Relaxed structures from a DFT study of an O vacancy in amorphous In-Ga-Zn oxide (In:Ga:Zn = 2:1:3)

They can include metastable forms and reference structures, such as a clean host or a free molecule. Learned potentials proposed many of the starting structures, and made any amorphous part.

A periodic cell (Ga12In24O89Zn36), relaxed in r2SCAN:
161
Lattice="12.6884 0 0 0 12.6884 0 0 0 12.6884" pbc="T T T"
O 4.398 5.514 0.03
Ga 6.209 6.006 0.101
Zn 8.883 10.265 0.117
O 1.368 1.844 0.264
O 12.203 12.227 0.537
In 6.035 2.315 0.568
Ga 1.157 3.651 0.558
O 6.972 0.281 0.678
O 12.01 3.916 0.687
Zn 10.922 5.571 0.719
O 2.184 9.44 0.736
O 4.154 11.976 0.711
O 12.067 9.62 0.82
O 5.631 7.824 0.947
Zn 8.209 4.071 1.107
O 8.813 8.424 1.058
In 0.612 7.967 1.359
Zn 3.884 8.413 1.437
O 9.507 11.545 1.527
In 8.834 0.917 1.561
Ga 3.476 5.482 1.626
In 5.983 11.276 1.637
O 4.382 2.45 1.744
O 7.192 5.832 1.718
O 10.87 1.523 1.756
Ga 11.289 11.071 1.807
In 0.431 0.845 1.942
Zn 2.881 10.91 1.927
O 2.194 4.237 1.956
O 9.76 4.575 2.044
O 11.644 6.818 2.041
O 2.583 7.067 2.013
Zn 3.813 0.71 2.099
Zn 7.144 8.41 2.093
O 7.418 2.58 2.155
Zn 10.242 8.217 2.327
O 4.377 9.858 2.647
O 2.215 12.563 2.787
In 11.126 3.225 2.901
O 7.21 10.188 2.93
O 4.615 5.218 3.112
O 10.67 9.893 3.249
O 0.341 2.472 3.311
Ga 6.324 5.862 3.343
O 12.251 11.981 3.276
O 5.338 12.629 3.296
Zn 6.63 1.428 3.505
Zn 4.272 3.3 3.47
O 0.584 8.302 3.59
O 8.297 0.429 3.676
Zn 1.44 4.029 3.733
Zn 9.199 5.369 3.701
In 8.9 11.056 3.819
Zn 2.251 7.246 4.029
O 9.723 7.237 4.022
O 6.553 7.637 3.977
Zn 5.058 8.941 4.247
In 11.865 6.756 4.347
O 10.991 4.768 4.426
In 12.59 10.123 4.364
O 1.111 5.738 4.504
O 7.501 5.129 4.574
Zn 11.637 0.539 4.734
O 5.634 2.546 4.718
O 2.75 2.948 4.82
Zn 2.167 12.427 4.801
O 10.574 2.211 4.897
O 1.814 10.561 5.092
O 3.694 7.703 5.213
In 8.241 7.838 5.336
In 5.361 11.995 5.286
O 10.126 12.148 5.4
Zn 8.954 1.093 5.461
Zn 6.922 3.704 5.692
O 8.417 9.877 5.652
O 0.63 0.66 5.815
O 4.971 10.068 5.827
Ga 11.142 3.669 5.913
O 11.48 9.365 5.948
O 3.66 0.31 5.994
Ga 1.391 2.338 6.019
In 4.289 2.455 6.337
O 0.205 3.637 6.474
Zn 0.91 5.634 6.505
O 11.931 6.598 6.487
In 2.989 9.607 6.521
Zn 10.144 10.587 6.55
O 6.941 12.288 6.594
O 8 2.359 6.652
O 5.255 4.365 6.755
In 4.25 6.501 6.857
O 8.638 7.093 7.185
O 1.41 8.25 7.255
Zn 7.504 10.575 7.301
O 2.567 5.423 7.373
O 2.52 2.286 7.503
O 10.405 4.265 7.486
Ga 12.439 9.008 7.465
Zn 12.548 0.011 7.613
Zn 6.91 1.062 7.886
O 0.129 10.777 7.943
O 11.112 1.25 8.065
Zn 8.755 3.531 8.081
In 10.557 6.448 8.053
O 3.862 8.291 8.09
O 5.065 1.574 8.157
O 9.338 11.121 8.236
In 3.227 0.343 8.315
O 3.22 10.93 8.301
O 5.746 6.39 8.394
Zn 2.341 3.967 8.627
Ga 5.629 4.577 8.589
O 6.923 9.382 8.747
Zn 9.628 0.321 8.752
O 11.437 8.265 8.823
Ga 2.232 7.828 8.888
In 7.476 7.344 8.974
O 1.185 0.155 9.084
O 7.158 3.8 9.108
In 11.647 3.008 9.181
In 4.909 9.921 9.198
O 7.996 0.92 9.523
Ga 1.08 10.992 9.578
O 0.949 3.18 9.688
O 4.177 4.098 9.669
O 9.206 6.476 9.73
O 11.85 5.316 9.842
Zn 9.434 10.271 9.891
Zn 4.774 2.243 10.034
O 9.742 3.458 9.985
O 2.146 6.355 9.951
O 1.411 9.085 10.021
O 5.367 11.707 10.251
O 3.294 1.099 10.443
O 12.159 10.853 10.723
In 1.246 1.435 10.838
In 7.923 2.801 10.827
In 11.906 8.756 10.823
Zn 10.173 5.145 10.852
Ga 0.607 5.813 10.876
O 4.406 8.858 10.927
O 11.764 1.477 11.015
Zn 3.426 5.273 11.07
O 9.803 9.007 11.242
In 7.108 12.334 11.242
O 6.117 1.711 11.277
O 2.096 11.342 11.258
O 9.226 11.726 11.272
O 7.025 7.109 11.418
Zn 2.733 9.437 11.518
Zn 3.897 12.209 11.484
Zn 11.085 12.377 11.473
O 1.706 4.772 11.929
Zn 6.027 8.811 11.935
O 0.046 7.228 11.989
In 9.074 7.172 12.024
O 6.895 4.196 12.313
O 6.919 10.42 12.475
Zn 0.648 10.841 12.498
O 9.031 2.329 12.566
Zn 10.984 2.386 12.562

A periodic cell (Ga12In24O89Zn36), relaxed in HSE06:
161
Lattice="12.6884 0 0 0 12.6884 0 0 0 12.6884" pbc="T T T"
O 4.402 5.522 0.027
Ga 6.215 6 0.097
Zn 8.876 10.272 0.137
O 1.361 1.848 0.259
In 6.043 2.315 0.565
Ga 1.154 3.653 0.553
O 12.217 12.226 0.563
O 6.975 0.277 0.679
O 12.013 3.922 0.672
O 2.18 9.432 0.732
O 4.17 11.964 0.717
Zn 10.929 5.571 0.751
O 5.634 7.817 0.944
O 12.073 9.628 0.894
Zn 8.209 4.067 1.11
O 8.831 8.426 1.056
In 0.619 7.975 1.37
Zn 3.887 8.405 1.434
O 9.523 11.562 1.527
In 8.83 0.92 1.556
Ga 3.483 5.483 1.62
In 5.993 11.274 1.638
O 7.195 5.827 1.709
O 10.857 1.524 1.761
O 4.412 2.427 1.759
Ga 11.295 11.091 1.841
In 0.446 0.845 1.942
O 2.206 4.235 1.94
Zn 2.903 10.901 1.924
O 11.66 6.831 2.047
O 2.584 7.064 2.011
Zn 3.831 0.689 2.107
O 7.42 2.566 2.142
O 9.765 4.558 2.051
Zn 7.149 8.416 2.075
Zn 10.266 8.247 2.326
O 4.387 9.84 2.643
O 2.217 12.555 2.78
In 11.118 3.21 2.91
O 7.236 10.197 2.905
O 4.627 5.22 3.096
O 0.337 2.474 3.28
Ga 6.334 5.864 3.331
O 10.656 9.919 3.278
O 12.268 11.98 3.295
O 5.348 12.603 3.31
Zn 6.619 1.418 3.49
Zn 4.285 3.307 3.471
O 0.58 8.3 3.6
O 8.3 0.438 3.669
Zn 1.452 4.019 3.717
Zn 9.205 5.371 3.704
In 8.893 11.079 3.82
Zn 2.252 7.238 4.031
O 9.736 7.238 4.01
O 6.571 7.635 3.967
Zn 5.053 8.918 4.247
In 11.875 6.738 4.328
O 10.996 4.763 4.415
In 12.59 10.111 4.371
O 7.496 5.106 4.549
O 1.112 5.73 4.488
Zn 11.637 0.539 4.741
O 5.626 2.53 4.721
O 2.747 2.945 4.821
Zn 2.15 12.414 4.801
O 10.588 2.224 4.901
O 1.797 10.555 5.12
O 3.7 7.676 5.223
In 8.26 7.875 5.293
In 5.337 11.991 5.299
Zn 8.961 1.121 5.443
O 10.115 12.168 5.4
O 8.414 9.896 5.637
Zn 6.9 3.704 5.687
O 0.625 0.668 5.825
O 4.95 10.065 5.797
Ga 11.149 3.685 5.915
O 3.65 0.316 5.982
Ga 1.397 2.336 6.02
O 11.493 9.4 5.969
In 4.285 2.439 6.332
O 0.214 3.639 6.447
Zn 0.908 5.62 6.485
O 11.927 6.592 6.455
In 3.001 9.611 6.528
Zn 10.135 10.607 6.541
O 7.995 2.362 6.648
O 6.898 12.279 6.608
O 5.233 4.344 6.759
In 4.229 6.501 6.876
O 8.635 7.12 7.129
O 1.414 8.281 7.261
Zn 7.505 10.579 7.298
O 2.55 5.444 7.4
O 2.523 2.277 7.499
O 10.4 4.281 7.477
Ga 12.45 9.04 7.477
Zn 12.562 0.038 7.636
Zn 6.899 1.065 7.886
In 10.539 6.467 7.994
O 0.098 10.797 7.992
O 11.111 1.259 8.103
Zn 8.76 3.52 8.082
O 3.857 8.288 8.098
O 5.049 1.568 8.155
O 9.332 11.117 8.241
In 3.228 0.341 8.322
O 3.294 10.947 8.262
O 5.758 6.374 8.36
Zn 2.344 3.953 8.623
Ga 5.626 4.564 8.582
O 6.903 9.367 8.724
Zn 9.618 0.316 8.76
O 11.458 8.241 8.806
In 7.477 7.348 8.906
Ga 2.225 7.837 8.887
O 1.2 0.145 9.105
O 7.15 3.788 9.107
In 11.637 3.001 9.223
In 4.915 9.928 9.203
O 7.986 0.922 9.528
Ga 1.031 11.001 9.626
O 0.941 3.154 9.671
O 4.178 4.098 9.669
O 9.193 6.49 9.658
O 11.86 5.301 9.866
Zn 9.433 10.285 9.909
Zn 4.77 2.236 10.037
O 9.731 3.457 9.981
O 2.14 6.385 9.974
O 1.401 9.097 10.013
O 5.382 11.697 10.275
O 3.288 1.093 10.447
In 1.249 1.443 10.842
In 7.917 2.798 10.825
Zn 10.146 5.178 10.795
In 11.895 8.726 10.795
O 12.139 10.823 10.766
Ga 0.606 5.824 10.889
O 4.409 8.885 10.928
O 11.77 1.468 11.035
Zn 3.422 5.279 11.068
O 9.814 8.99 11.228
O 6.118 1.714 11.287
O 2.08 11.335 11.274
O 9.217 11.73 11.278
In 7.106 12.337 11.256
O 7.034 7.1 11.429
Zn 2.721 9.429 11.508
Zn 3.891 12.199 11.485
Zn 11.086 12.371 11.516
O 1.703 4.763 11.918
Zn 6.03 8.801 11.934
O 0.05 7.249 11.992
In 9.066 7.181 12.029
O 6.893 4.185 12.316
O 6.919 10.416 12.485
Zn 0.637 10.817 12.527
O 9.026 2.319 12.554
Zn 10.98 2.393 12.573

A periodic cell (Ga12In24O89Zn36), relaxed in r2SCAN:
161
Lattice="12.6884 0 0 0 12.6884 0 0 0 12.6884" pbc="T T T"
O 4.366 5.471 0.061
Ga 6.175 5.938 0.127
Zn 8.84 10.283 0.153
O 1.424 1.811 0.313
In 6.056 2.341 0.56
Ga 1.193 3.623 0.573
O 12.194 12.234 0.561
O 6.977 0.264 0.667
O 12.057 3.854 0.746
O 4.147 11.959 0.711
O 2.161 9.473 0.769
O 12.052 9.619 0.765
Zn 8.306 4.148 0.993
Zn 11.026 5.51 0.951
O 5.568 7.814 1.006
O 8.801 8.402 1.001
In 0.591 7.993 1.382
In 8.825 0.93 1.548
Zn 3.85 8.427 1.505
O 9.507 11.548 1.531
In 5.976 11.269 1.633
O 4.401 2.458 1.744
Ga 3.46 5.488 1.657
O 7.175 5.804 1.718
O 10.864 1.497 1.786
Ga 11.285 11.057 1.809
In 0.431 0.838 1.978
O 2.203 4.211 1.99
O 2.542 7.065 2.021
Zn 2.876 10.928 1.972
Zn 3.814 0.721 2.073
O 7.465 2.592 2.112
O 11.632 6.879 2.128
Zn 7.133 8.379 2.075
O 9.746 4.504 2.168
Zn 10.139 8.194 2.365
O 4.354 9.879 2.699
O 2.224 12.585 2.81
O 7.215 10.174 2.893
In 11.098 3.167 2.982
O 4.594 5.227 3.142
O 10.678 9.873 3.233
Ga 6.321 5.851 3.342
O 12.25 11.972 3.288
O 5.343 12.646 3.267
O 0.326 2.434 3.383
Zn 6.629 1.467 3.464
Zn 4.236 3.305 3.471
O 0.61 8.327 3.61
O 8.282 0.427 3.659
Zn 1.404 4.025 3.744
Zn 9.208 5.354 3.791
In 8.894 11.053 3.794
O 6.55 7.633 3.944
Zn 2.26 7.254 4.045
O 9.685 7.245 4.11
Zn 5.086 8.932 4.263
O 11.067 4.795 4.434
In 11.867 6.798 4.375
In 12.604 10.14 4.375
O 1.119 5.744 4.514
O 7.477 5.119 4.597
O 5.6 2.538 4.705
Zn 11.637 0.558 4.756
Zn 2.169 12.448 4.82
O 2.711 2.974 4.862
O 10.551 2.232 4.956
O 1.817 10.583 5.129
O 3.697 7.708 5.236
In 5.349 12.011 5.245
Zn 8.918 1.062 5.445
In 8.158 7.799 5.443
O 10.136 12.154 5.38
O 8.442 9.886 5.6
Zn 6.892 3.683 5.687
O 0.628 0.674 5.829
O 4.998 10.083 5.831
Ga 11.106 3.723 5.94
O 3.665 0.318 6.002
O 11.505 9.354 5.956
Ga 1.353 2.366 6.064
In 4.269 2.466 6.348
Zn 0.965 5.612 6.494
O 12.031 6.666 6.51
In 3.019 9.61 6.532
Zn 10.15 10.578 6.506
O 6.956 12.333 6.515
O 7.973 2.329 6.629
O 0.14 3.633 6.605
O 5.263 4.341 6.789
In 4.245 6.482 6.865
Zn 7.495 10.624 7.213
O 10.147 4.542 7.258
O 1.462 8.269 7.301
O 2.588 5.374 7.396
O 2.505 2.278 7.528
Ga 12.478 8.996 7.464
Zn 12.578 12.658 7.591
Zn 6.891 1.053 7.867
Zn 8.743 3.504 7.998
O 0.136 10.761 7.96
O 11.139 1.205 8.052
O 3.893 8.276 8.115
O 5.058 1.569 8.158
In 10.874 6.349 8.184
In 7.598 7.422 8.228
O 9.342 11.132 8.183
In 3.247 0.327 8.318
O 5.798 6.408 8.338
O 3.244 10.916 8.313
Ga 5.667 4.609 8.622
Zn 9.609 0.324 8.689
Zn 2.362 3.936 8.676
O 6.979 9.427 8.675
O 11.545 8.234 8.87
Ga 2.265 7.871 8.95
O 1.196 0.156 9.085
O 7.172 3.77 9.11
In 4.957 9.889 9.189
In 11.754 2.79 9.302
O 9.126 6.559 9.443
O 7.981 0.867 9.496
Ga 1.077 11 9.592
O 4.203 4.125 9.694
O 1.019 3.129 9.799
O 9.759 3.283 9.752
O 11.857 5.242 9.81
Zn 9.35 10.31 9.849
Zn 4.8 2.261 10.028
O 2.11 6.366 9.971
O 1.425 9.119 10.081
O 5.38 11.681 10.233
O 3.349 1.082 10.442
Zn 9.986 5.016 10.521
O 12.163 10.88 10.733
In 7.934 2.734 10.789
In 1.326 1.332 10.916
Ga 0.577 5.811 10.905
In 11.915 8.796 10.887
O 4.351 8.881 10.918
O 11.816 1.436 11.071
Zn 3.406 5.283 11.089
O 9.809 9.048 11.166
In 7.096 12.312 11.245
O 6.124 1.676 11.273
O 2.077 11.429 11.286
O 9.203 11.711 11.289
O 6.827 7.045 11.45
Zn 3.945 12.195 11.482
Zn 11.054 12.354 11.497
Zn 2.736 9.512 11.569
In 8.811 7.365 11.78
O 1.688 4.794 11.966
O 12.65 7.191 12.015
Zn 5.931 8.763 11.971
O 6.874 4.146 12.293
O 9.668 5.574 12.277
O 9.084 2.311 12.498
O 6.885 10.377 12.461
Zn 0.652 10.873 12.519
Zn 11.023 2.37 12.619

A periodic cell (Ga12In24O89Zn36), relaxed in HSE06:
161
Lattice="12.6884 0 0 0 12.6884 0 0 0 12.6884" pbc="T T T"
O 4.361 5.491 0.046
Ga 6.174 5.927 0.121
Zn 8.801 10.339 0.216
O 1.405 1.818 0.288
In 6.06 2.333 0.559
Ga 1.185 3.627 0.554
O 12.197 12.232 0.581
O 6.984 0.262 0.671
O 12.055 3.854 0.74
O 4.156 11.964 0.715
O 2.155 9.465 0.759
O 12.053 9.631 0.855
Zn 8.293 4.13 1.01
Zn 11.021 5.498 0.952
O 5.569 7.811 1.009
O 8.811 8.466 1.069
In 0.589 7.998 1.389
Zn 3.846 8.423 1.495
In 8.821 0.943 1.562
Ga 3.465 5.492 1.644
In 5.968 11.284 1.642
O 9.522 11.581 1.561
O 7.182 5.804 1.702
O 10.854 1.499 1.788
O 4.426 2.442 1.754
Ga 11.291 11.077 1.851
In 0.442 0.838 1.965
O 2.213 4.215 1.951
O 2.541 7.064 2.013
Zn 2.89 10.923 1.955
Zn 3.82 0.713 2.084
O 7.453 2.58 2.109
O 11.633 6.879 2.12
Zn 7.105 8.423 2.091
O 9.75 4.49 2.165
Zn 10.177 8.228 2.409
O 4.357 9.866 2.688
O 2.22 12.577 2.795
O 7.222 10.216 2.891
In 11.107 3.161 2.972
O 4.611 5.23 3.114
O 0.333 2.432 3.341
Ga 6.333 5.861 3.325
O 10.662 9.911 3.28
O 12.275 11.967 3.304
O 5.34 12.632 3.287
Zn 6.619 1.453 3.462
Zn 4.273 3.314 3.472
O 0.596 8.316 3.613
O 8.286 0.443 3.669
Zn 1.436 4.001 3.713
Zn 9.213 5.354 3.785
In 8.884 11.081 3.814
O 6.558 7.637 3.933
Zn 2.259 7.25 4.04
O 9.698 7.239 4.121
Zn 5.068 8.916 4.262
O 11.059 4.776 4.425
In 11.882 6.759 4.352
In 12.605 10.121 4.384
O 1.129 5.726 4.469
O 7.474 5.107 4.572
O 5.608 2.527 4.714
Zn 11.641 0.54 4.753
O 2.734 2.958 4.844
Zn 2.159 12.423 4.81
O 10.578 2.223 4.934
O 1.808 10.566 5.142
O 3.699 7.685 5.241
In 5.335 12.01 5.263
Zn 8.937 1.096 5.441
In 8.164 7.818 5.424
O 10.126 12.169 5.397
O 8.44 9.897 5.594
Zn 6.881 3.69 5.687
O 0.63 0.666 5.832
O 4.982 10.083 5.802
Ga 11.147 3.695 5.922
O 3.656 0.32 5.985
Ga 1.388 2.338 6.039
O 11.521 9.387 5.98
In 4.279 2.445 6.344
Zn 0.986 5.573 6.441
O 0.197 3.63 6.508
O 12.05 6.637 6.465
In 3.034 9.62 6.537
Zn 10.14 10.586 6.509
O 6.919 12.327 6.539
O 7.982 2.345 6.635
O 5.248 4.319 6.787
In 4.229 6.491 6.881
Zn 7.497 10.623 7.213
O 10.252 4.444 7.308
O 1.471 8.308 7.297
O 2.581 5.394 7.411
O 2.517 2.264 7.516
Ga 12.498 9.041 7.477
Zn 12.591 0.005 7.614
Zn 6.895 1.066 7.874
Zn 8.754 3.516 8.018
O 0.11 10.791 8.008
O 11.131 1.21 8.089
In 10.916 6.332 8.13
O 3.893 8.279 8.119
O 5.051 1.558 8.158
In 7.586 7.422 8.17
O 9.335 11.109 8.205
In 3.251 0.325 8.324
O 5.803 6.39 8.302
O 3.327 10.936 8.27
Ga 5.658 4.596 8.609
Zn 9.605 0.293 8.7
Zn 2.351 3.919 8.655
O 6.969 9.413 8.667
O 11.579 8.21 8.842
Ga 2.262 7.886 8.94
O 1.213 0.147 9.105
O 7.157 3.754 9.111
In 4.966 9.897 9.195
In 11.692 2.798 9.341
O 9.133 6.516 9.257
O 7.986 0.868 9.513
Ga 1.028 11.014 9.643
O 0.971 3.111 9.748
O 4.197 4.121 9.685
O 9.735 3.327 9.809
O 11.851 5.285 9.817
Zn 9.289 10.275 9.873
Zn 4.795 2.253 10.03
O 2.108 6.399 9.979
O 1.419 9.134 10.062
O 5.39 11.671 10.268
O 3.332 1.087 10.443
Zn 9.942 5.121 10.471
In 7.926 2.738 10.797
In 11.899 8.763 10.837
O 12.142 10.844 10.781
In 1.311 1.362 10.897
Ga 0.574 5.839 10.898
O 4.355 8.9 10.913
O 11.797 1.422 11.08
Zn 3.395 5.287 11.074
O 9.811 8.973 11.13
O 6.123 1.68 11.282
O 2.06 11.413 11.302
O 9.181 11.678 11.308
In 7.089 12.322 11.259
O 6.862 7.049 11.478
Zn 3.925 12.196 11.482
Zn 11.045 12.334 11.535
Zn 2.72 9.5 11.551
O 1.668 4.774 11.923
In 8.799 7.407 11.938
O 12.676 7.23 12.012
Zn 5.92 8.757 11.976
O 6.865 4.137 12.301
O 9.683 5.619 12.262
O 9.065 2.301 12.506
O 6.869 10.374 12.489
Zn 0.634 10.845 12.547
Zn 11.008 2.37 12.625
